Relaxed surfaces of ReB3 (P-6m2)

Miller indices refer to the conventional cell with roughly a = 2.9 Å, c = 4.6 Å. A slab's termination, or an adsorbate's site, needn't be the most stable one. Unless it was free, the lattice is the bulk crystal's, which may come from another functional.

A (10-10) slab (9 B and 3 Re atoms), relaxed in RPBE with the first 6 atoms held:
12
Lattice="2.9368 0 0 0 4.6002 0 0 0 20.4544" pbc="T T F"
Re 0 0 6.143
B 0 2.3 6.061
B 1.468 1.464 6.806
B 1.468 3.136 6.806
Re 1.468 0 8.553
B 1.468 2.3 8.553
B 0 1.465 9.398
B 0 3.135 9.398
Re 0 0 11.109
B 0 2.3 11.187
B 1.468 1.479 11.84
B 1.468 3.121 11.84

A (10-10) slab with C added as an adsorbate (18 B, 1 C and 6 Re atoms), relaxed in RPBE with the first 12 atoms held:
25
Lattice="2.9368 4.6002 0 -2.9368 4.6002 0 0 0 20.4544" pbc="T T F"
Re 0 0 6.143
B 0 2.3 6.061
Re 0 4.6 6.143
B 0 6.9 6.061
B -1.468 3.136 6.806
B 1.468 3.136 6.806
B -1.468 6.065 6.806
B 1.468 6.065 6.806
B -1.468 2.3 8.553
B 1.468 2.3 8.553
Re -1.468 4.6 8.553
Re 1.468 4.6 8.553
B -0.008 1.466 9.404
B 0.008 3.134 9.404
B 0.008 6.066 9.404
B -0.008 7.734 9.404
Re 0.04 4.599 11.104
Re 2.897 4.599 11.105
B 0 2.299 11.225
B 0 6.899 11.225
B 1.468 3.094 11.903
B 1.468 6.105 11.903
B -1.468 3.181 12.109
B -1.468 6.018 12.108
C -1.467 4.6 12.68

A (10-10) slab with O added as an adsorbate (18 B, 1 O and 6 Re atoms), relaxed in RPBE with the first 12 atoms held:
25
Lattice="2.9368 4.6002 0 -2.9368 4.6002 0 0 0 20.4544" pbc="T T F"
Re 0 0 6.143
B 0 2.3 6.061
Re 0 4.6 6.143
B 0 6.9 6.061
B -1.468 3.136 6.806
B 1.468 3.136 6.806
B -1.468 6.065 6.806
B 1.468 6.065 6.806
B -1.468 2.3 8.553
B 1.468 2.3 8.553
Re -1.468 4.6 8.553
Re 1.468 4.6 8.553
B -0.007 1.467 9.398
B -0.007 3.133 9.398
B 0.007 6.067 9.399
B 0.007 7.733 9.398
B -0.001 2.299 11.12
Re 0 4.599 11.112
Re 2.937 4.599 11.112
B 0.001 6.899 11.12
B -1.468 3.132 11.797
B 1.468 6.067 11.796
B 1.468 3.153 12.028
B -1.468 6.044 12.028
O 1.468 2.299 13.201

A (10-10) slab with O added as an adsorbate (18 B, 1 O and 6 Re atoms), relaxed in RPBE with the first 12 atoms held:
25
Lattice="2.9368 4.6002 0 -2.9368 4.6002 0 0 0 20.4544" pbc="T T F"
B -1.468 3.121 6.112
B 1.468 3.121 6.112
B -1.468 6.08 6.112
B 1.468 6.08 6.112
Re 0 0 6.843
B 0 2.3 6.765
Re 0 4.6 6.843
B 0 6.9 6.765
B 0 1.465 8.553
B 0 3.135 8.553
B 0 6.065 8.553
B 0 7.735 8.553
B -1.463 2.311 9.386
B 1.463 2.311 9.386
Re -1.466 4.61 9.405
Re 1.466 4.61 9.405
B -1.465 6.092 11.049
B 1.465 6.092 11.049
B -1.457 3.168 11.193
B 1.457 3.168 11.193
Re 0 4.688 11.814
B 0 6.909 11.846
Re 0 0.041 11.876
B 0 2.355 12.103
O 0 1.556 13.247

A (10-10) slab with O added as an adsorbate (18 B, 1 O and 6 Re atoms), relaxed in RPBE with the first 12 atoms held:
25
Lattice="2.9368 4.6002 0 -2.9368 4.6002 0 0 0 20.4544" pbc="T T F"
B -1.468 3.121 6.112
B 1.468 3.121 6.112
B -1.468 6.08 6.112
B 1.468 6.08 6.112
Re 0 0 6.843
B 0 2.3 6.765
Re 0 4.6 6.843
B 0 6.9 6.765
B 0 1.465 8.553
B 0 3.135 8.553
B 0 6.065 8.553
B 0 7.735 8.553
B -1.468 2.3 9.371
B 1.468 2.3 9.371
Re -1.458 4.6 9.392
Re 1.458 4.6 9.391
B -1.448 3.142 11.134
B 1.448 3.141 11.134
B -1.448 6.058 11.135
B 1.448 6.059 11.134
Re 0 0 11.791
B 0 2.192 11.83
B 0 7.01 11.83
Re 0 4.599 12.11
O -0.001 4.605 13.828
